Relaxed surfaces of Ti6SiN4 (Cmcm)

Miller indices refer to the conventional cell with roughly a = 3.1 Å, b = 10.2 Å, c = 15.8 Å. A slab's termination, or an adsorbate's site, needn't be the most stable one. Unless it was free, the lattice is the bulk crystal's, which may come from another functional.

A (130) slab (32 N, 8 Si and 48 Ti atoms), relaxed in RPBE:
88
Lattice="6.913 0 0 0 15.8878 0 0 0 23.8998" pbc="T T F"
Si 1.217 11.916 7.149
Ti 3.677 11.916 7.66
Ti 6.125 10.331 7.78
Ti 6.125 13.501 7.78
N 4.121 9.9 7.907
N 4.121 13.932 7.907
N 6.89 8.601 8.324
Ti 2.102 9.3 8.313
Ti 2.102 14.532 8.313
N 6.89 15.231 8.324
N 2.71 0.573 8.728
N 2.71 7.371 8.728
Ti 4.815 8.012 8.702
Ti 4.815 15.82 8.702
Ti 0.564 1.159 9.031
N 5.476 1.949 9.002
N 5.476 5.994 9.002
Ti 0.564 6.785 9.031
Si 1.518 3.972 9.226
Ti 3.483 2.316 9.331
Ti 3.483 5.628 9.331
Ti 5.919 3.972 9.354
Si 6.056 11.916 9.721
Ti 1.631 11.916 9.813
Ti 4.058 10.374 10.046
Ti 4.058 13.457 10.046
N 2.035 9.891 10.271
N 2.035 13.941 10.271
Ti 6.871 9.35 10.478
Ti 6.871 14.482 10.478
N 4.805 8.559 10.653
N 4.805 15.272 10.653
Ti 2.703 7.971 10.878
Ti 2.703 15.861 10.878
N 0.611 0.606 10.954
N 0.611 7.338 10.954
Ti 5.447 1.321 11.2
Ti 5.447 6.622 11.2
N 3.376 1.94 11.335
N 3.376 6.004 11.335
Ti 1.363 2.45 11.607
Ti 1.363 5.494 11.607
Ti 3.794 3.972 11.707
Si 6.271 3.972 11.832
Si 3.955 11.916 12.067
Ti 6.433 11.916 12.193
Ti 1.95 10.394 12.293
Ti 1.95 13.438 12.293
N 6.851 9.883 12.565
N 6.851 13.948 12.565
Ti 4.78 9.265 12.7
Ti 4.78 14.566 12.7
N 2.703 8.549 12.946
N 2.703 15.282 12.946
Ti 0.611 0.027 13.021
Ti 0.611 7.917 13.021
N 5.422 0.616 13.247
N 5.422 7.328 13.247
Ti 3.356 1.406 13.422
Ti 3.356 6.538 13.422
N 1.279 1.947 13.629
N 1.279 5.997 13.629
Ti 6.169 2.43 13.854
Ti 6.169 5.513 13.854
Ti 1.683 3.972 14.086
Si 4.171 3.972 14.179
Ti 4.308 11.916 14.545
Ti 6.744 10.26 14.569
Ti 6.744 13.571 14.569
Si 1.796 11.916 14.674
Ti 2.749 9.103 14.869
N 4.75 9.893 14.898
N 4.75 13.938 14.898
Ti 2.749 14.729 14.869
Ti 5.412 0.068 15.198
Ti 5.412 7.876 15.198
N 0.604 8.516 15.172
N 0.604 15.315 15.172
N 3.337 0.657 15.576
Ti 1.212 1.356 15.587
Ti 1.212 6.588 15.587
N 3.337 7.287 15.576
N 6.106 1.956 15.992
N 6.106 5.988 15.992
Ti 4.101 2.387 16.12
Ti 4.101 5.557 16.12
Ti 6.55 3.972 16.24
Si 2.097 3.972 16.751

A (130) slab with Cl added as an adsorbate (1 Cl, 32 N, 8 Si and 48 Ti atoms), relaxed in RPBE with the first 45 atoms held:
89
Lattice="6.913 0 0 0 15.8878 0 0 0 23.8998" pbc="T T F"
Si 1.217 11.916 5.899
Ti 3.677 11.916 6.41
Ti 6.125 10.331 6.53
Ti 6.125 13.501 6.53
N 4.121 9.9 6.657
N 4.121 13.932 6.657
N 6.89 8.601 7.074
Ti 2.102 9.3 7.063
Ti 2.102 14.532 7.063
N 6.89 15.231 7.074
N 2.71 0.573 7.478
N 2.71 7.371 7.478
Ti 4.815 8.012 7.452
Ti 4.815 15.82 7.452
Ti 0.564 1.159 7.781
N 5.476 1.949 7.752
N 5.476 5.994 7.752
Ti 0.564 6.785 7.781
Si 1.518 3.972 7.976
Ti 3.483 2.316 8.081
Ti 5.919 3.972 8.104
Ti 3.483 5.628 8.081
Si 6.056 11.916 8.471
Ti 1.631 11.916 8.563
Ti 4.058 10.374 8.796
Ti 4.058 13.457 8.796
N 2.035 9.891 9.021
N 2.035 13.941 9.021
Ti 6.871 9.35 9.228
Ti 6.871 14.482 9.228
N 4.805 8.559 9.403
N 4.805 15.272 9.403
Ti 2.703 7.971 9.628
Ti 2.703 15.861 9.628
N 0.611 0.606 9.704
N 0.611 7.338 9.704
Ti 5.447 1.321 9.95
Ti 5.447 6.622 9.95
N 3.376 1.94 10.085
N 3.376 6.004 10.085
Ti 1.363 2.45 10.357
Ti 1.363 5.494 10.357
Ti 3.794 3.972 10.457
Si 6.271 3.972 10.582
Si 3.955 11.916 10.817
Ti 6.434 11.916 10.946
Ti 1.951 10.395 11.044
Ti 1.951 13.437 11.044
N 6.85 9.882 11.318
N 6.85 13.949 11.317
Ti 4.778 9.267 11.449
Ti 4.778 14.564 11.449
N 2.702 8.543 11.704
N 2.702 15.289 11.704
Ti 0.604 0.027 11.772
Ti 0.604 7.916 11.772
N 5.412 0.622 11.997
N 5.412 7.322 11.997
Ti 3.352 1.415 12.181
Ti 3.352 6.529 12.181
N 1.263 1.951 12.376
N 1.263 5.993 12.376
Ti 6.149 2.441 12.604
Ti 6.149 5.502 12.604
Ti 1.666 3.972 12.778
Si 4.146 3.972 12.96
Ti 6.744 10.255 13.323
Ti 4.303 11.916 13.295
Ti 6.744 13.577 13.323
Si 1.79 11.916 13.424
Ti 2.751 9.087 13.627
N 4.75 9.89 13.647
N 4.75 13.941 13.647
Ti 2.751 14.744 13.627
Ti 5.398 0.081 13.944
Ti 5.398 7.863 13.944
N 0.601 8.509 13.914
N 0.602 15.323 13.914
N 3.338 0.667 14.335
Ti 1.215 1.38 14.328
Ti 1.215 6.564 14.328
N 3.338 7.277 14.335
N 6.112 1.94 14.692
N 6.112 6.003 14.692
Ti 4.103 2.394 14.939
Ti 4.103 5.55 14.939
Ti 6.502 3.972 15.055
Si 2 3.972 15.381
Cl 4.932 3.972 16.938

A (130) slab with Cl added as an adsorbate (1 Cl, 32 N, 8 Si and 48 Ti atoms), relaxed in RPBE with the first 45 atoms held:
89
Lattice="6.913 0 0 0 15.8878 0 0 0 23.8998" pbc="T T F"
Si 1.217 11.916 5.899
Ti 3.677 11.916 6.41
Ti 6.125 10.331 6.53
Ti 6.125 13.501 6.53
N 4.121 9.9 6.657
N 4.121 13.932 6.657
N 6.89 8.601 7.074
Ti 2.102 9.3 7.063
Ti 2.102 14.532 7.063
N 6.89 15.231 7.074
N 2.71 0.573 7.478
N 2.71 7.371 7.478
Ti 4.815 8.012 7.452
Ti 4.815 15.82 7.452
Ti 0.564 1.159 7.781
N 5.476 1.949 7.752
N 5.476 5.994 7.752
Ti 0.564 6.785 7.781
Si 1.518 3.972 7.976
Ti 3.483 2.316 8.081
Ti 5.919 3.972 8.104
Ti 3.483 5.628 8.081
Si 6.056 11.916 8.471
Ti 1.631 11.916 8.563
Ti 4.058 10.374 8.796
Ti 4.058 13.457 8.796
N 2.035 9.891 9.021
N 2.035 13.941 9.021
Ti 6.871 9.35 9.228
Ti 6.871 14.482 9.228
N 4.805 8.559 9.403
N 4.805 15.272 9.403
Ti 2.703 7.971 9.628
Ti 2.703 15.861 9.628
N 0.611 0.606 9.704
N 0.611 7.338 9.704
Ti 5.447 1.321 9.95
Ti 5.447 6.622 9.95
N 3.376 1.94 10.085
N 3.376 6.004 10.085
Ti 1.363 2.45 10.357
Ti 1.363 5.494 10.357
Ti 3.794 3.972 10.457
Si 6.271 3.972 10.582
Si 3.955 11.916 10.817
Ti 1.941 10.386 11.035
Ti 6.436 11.916 10.974
Ti 1.942 13.446 11.035
N 6.85 9.887 11.337
N 6.85 13.945 11.337
Ti 4.8 9.273 11.445
Ti 4.8 14.558 11.445
N 2.705 8.548 11.69
N 2.705 15.284 11.69
Ti 0.601 0.024 11.774
Ti 0.601 7.919 11.774
N 5.421 0.618 11.992
N 5.421 7.326 11.992
Ti 3.355 1.414 12.169
Ti 3.355 6.53 12.169
N 1.276 1.948 12.38
N 1.276 5.996 12.38
Ti 6.17 2.441 12.6
Ti 6.17 5.503 12.599
Ti 1.681 3.972 12.842
Si 4.166 3.972 12.926
Si 1.845 11.916 13.306
Ti 4.34 11.916 13.349
Ti 6.741 10.272 13.392
Ti 6.742 13.56 13.392
Ti 2.752 9.09 13.602
N 4.715 9.822 13.567
N 4.716 14.01 13.567
Ti 2.752 14.742 13.602
Ti 5.414 0.084 13.937
Ti 5.414 7.86 13.937
N 0.594 8.512 13.932
N 0.595 15.32 13.932
N 3.337 0.67 14.318
Ti 1.207 1.36 14.336
Ti 1.206 6.584 14.336
N 3.336 7.274 14.317
N 6.107 1.961 14.742
N 6.107 5.983 14.742
Ti 4.101 2.394 14.872
Ti 4.101 5.55 14.872
Ti 6.557 3.972 14.994
Cl 6.013 11.917 15.312
Si 2.096 3.972 15.509

A (130) slab with OH added as an adsorbate (1 H, 32 N, 1 O, 8 Si and 48 Ti atoms), relaxed in RPBE with the first 45 atoms held:
90
Lattice="6.913 0 0 0 15.8878 0 0 0 23.8998" pbc="T T F"
Si 1.217 11.916 5.899
Ti 3.677 11.916 6.41
Ti 6.125 10.331 6.53
Ti 6.125 13.501 6.53
N 4.121 9.9 6.657
N 4.121 13.932 6.657
N 6.89 8.601 7.074
Ti 2.102 9.3 7.063
Ti 2.102 14.532 7.063
N 6.89 15.231 7.074
N 2.71 0.573 7.478
N 2.71 7.371 7.478
Ti 4.815 8.012 7.452
Ti 4.815 15.82 7.452
Ti 0.564 1.159 7.781
N 5.476 1.949 7.752
N 5.476 5.994 7.752
Ti 0.564 6.785 7.781
Si 1.518 3.972 7.976
Ti 3.483 2.316 8.081
Ti 5.919 3.972 8.104
Ti 3.483 5.628 8.081
Si 6.056 11.916 8.471
Ti 1.631 11.916 8.563
Ti 4.058 10.374 8.796
Ti 4.058 13.457 8.796
N 2.035 9.891 9.021
N 2.035 13.941 9.021
Ti 6.871 9.35 9.228
Ti 6.871 14.482 9.228
N 4.805 8.559 9.403
N 4.805 15.272 9.403
Ti 2.703 7.971 9.628
Ti 2.703 15.861 9.628
N 0.611 0.606 9.704
N 0.611 7.338 9.704
Ti 5.447 1.321 9.95
Ti 5.447 6.622 9.95
N 3.376 1.94 10.085
N 3.376 6.004 10.085
Ti 1.363 2.45 10.357
Ti 1.363 5.494 10.357
Ti 3.794 3.972 10.457
Si 6.271 3.972 10.582
Si 3.955 11.916 10.817
Ti 6.435 11.916 10.946
Ti 1.952 10.395 11.043
Ti 1.952 13.437 11.043
N 6.851 9.882 11.319
N 6.852 13.95 11.319
Ti 4.779 9.271 11.448
Ti 4.779 14.561 11.448
N 2.703 8.543 11.705
N 2.703 15.289 11.705
Ti 0.606 0.027 11.774
Ti 0.606 7.916 11.774
N 5.414 0.623 11.998
N 5.414 7.32 11.998
Ti 3.356 1.419 12.18
Ti 3.356 6.524 12.181
N 1.267 1.953 12.378
N 1.267 5.991 12.378
Ti 6.152 2.448 12.603
Ti 6.152 5.496 12.603
Ti 1.67 3.972 12.806
Si 4.143 3.972 12.925
Ti 6.745 10.253 13.325
Ti 4.305 11.916 13.295
Ti 6.746 13.578 13.325
Si 1.792 11.916 13.426
Ti 2.754 9.083 13.627
N 4.751 9.89 13.65
N 4.752 13.942 13.65
Ti 2.755 14.749 13.627
Ti 5.399 0.085 13.941
Ti 5.399 7.858 13.941
N 0.606 8.508 13.913
N 0.606 15.324 13.913
N 3.343 0.672 14.337
Ti 1.224 1.379 14.33
Ti 1.224 6.565 14.33
N 3.342 7.272 14.336
N 6.118 1.938 14.683
N 6.118 6.006 14.684
Ti 4.105 2.427 14.907
Ti 4.104 5.517 14.907
Ti 6.502 3.973 15.067
Si 1.982 3.972 15.435
O 4.905 3.969 16.351
H 4.685 3.972 17.292

A (130) slab with OH added as an adsorbate (1 H, 32 N, 1 O, 8 Si and 48 Ti atoms), relaxed in RPBE with the first 45 atoms held:
90
Lattice="6.913 0 0 0 15.8878 0 0 0 23.8998" pbc="T T F"
Si 1.217 11.916 5.899
Ti 3.677 11.916 6.41
Ti 6.125 10.331 6.53
Ti 6.125 13.501 6.53
N 4.121 9.9 6.657
N 4.121 13.932 6.657
N 6.89 8.601 7.074
Ti 2.102 9.3 7.063
Ti 2.102 14.532 7.063
N 6.89 15.231 7.074
N 2.71 0.573 7.478
N 2.71 7.371 7.478
Ti 4.815 8.012 7.452
Ti 4.815 15.82 7.452
Ti 0.564 1.159 7.781
N 5.476 1.949 7.752
N 5.476 5.994 7.752
Ti 0.564 6.785 7.781
Si 1.518 3.972 7.976
Ti 3.483 2.316 8.081
Ti 5.919 3.972 8.104
Ti 3.483 5.628 8.081
Si 6.056 11.916 8.471
Ti 1.631 11.916 8.563
Ti 4.058 10.374 8.796
Ti 4.058 13.457 8.796
N 2.035 9.891 9.021
N 2.035 13.941 9.021
Ti 6.871 9.35 9.228
Ti 6.871 14.482 9.228
N 4.805 8.559 9.403
N 4.805 15.272 9.403
Ti 2.703 7.971 9.628
Ti 2.703 15.861 9.628
N 0.611 0.606 9.704
N 0.611 7.338 9.704
Ti 5.447 1.321 9.95
Ti 5.447 6.622 9.95
N 3.376 1.94 10.085
N 3.376 6.004 10.085
Ti 1.363 2.45 10.357
Ti 1.363 5.494 10.357
Ti 3.794 3.972 10.457
Si 6.271 3.972 10.582
Si 3.955 11.916 10.817
Ti 1.943 10.388 11.037
Ti 6.432 11.916 10.964
Ti 1.943 13.444 11.037
N 6.854 9.891 11.34
N 6.854 13.94 11.34
Ti 4.802 9.275 11.441
Ti 4.802 14.557 11.442
N 2.706 8.549 11.69
N 2.706 15.282 11.691
Ti 0.604 0.021 11.773
Ti 0.604 7.923 11.773
N 5.424 0.617 11.99
N 5.424 7.327 11.99
Ti 3.355 1.417 12.169
Ti 3.355 6.526 12.169
N 1.276 1.945 12.38
N 1.277 5.999 12.38
Ti 6.171 2.441 12.599
Ti 6.171 5.503 12.599
Ti 1.681 3.972 12.842
Si 4.165 3.972 12.924
Si 1.889 11.917 13.324
Ti 4.382 11.916 13.339
Ti 6.75 10.294 13.395
Ti 6.75 13.538 13.396
Ti 2.753 9.1 13.6
N 4.722 9.812 13.577
N 4.722 14.02 13.578
Ti 2.754 14.731 13.6
Ti 5.419 0.081 13.931
Ti 5.42 7.863 13.93
N 0.595 8.522 13.937
N 0.595 15.31 13.938
N 3.338 0.669 14.316
Ti 1.207 1.355 14.334
Ti 1.207 6.589 14.334
N 3.338 7.276 14.316
N 6.11 1.961 14.743
N 6.11 5.983 14.743
O 6.033 11.917 14.689
Ti 4.104 2.392 14.869
Ti 4.104 5.553 14.869
Ti 6.561 3.972 14.994
Si 2.101 3.973 15.511
H 5.99 11.914 15.656
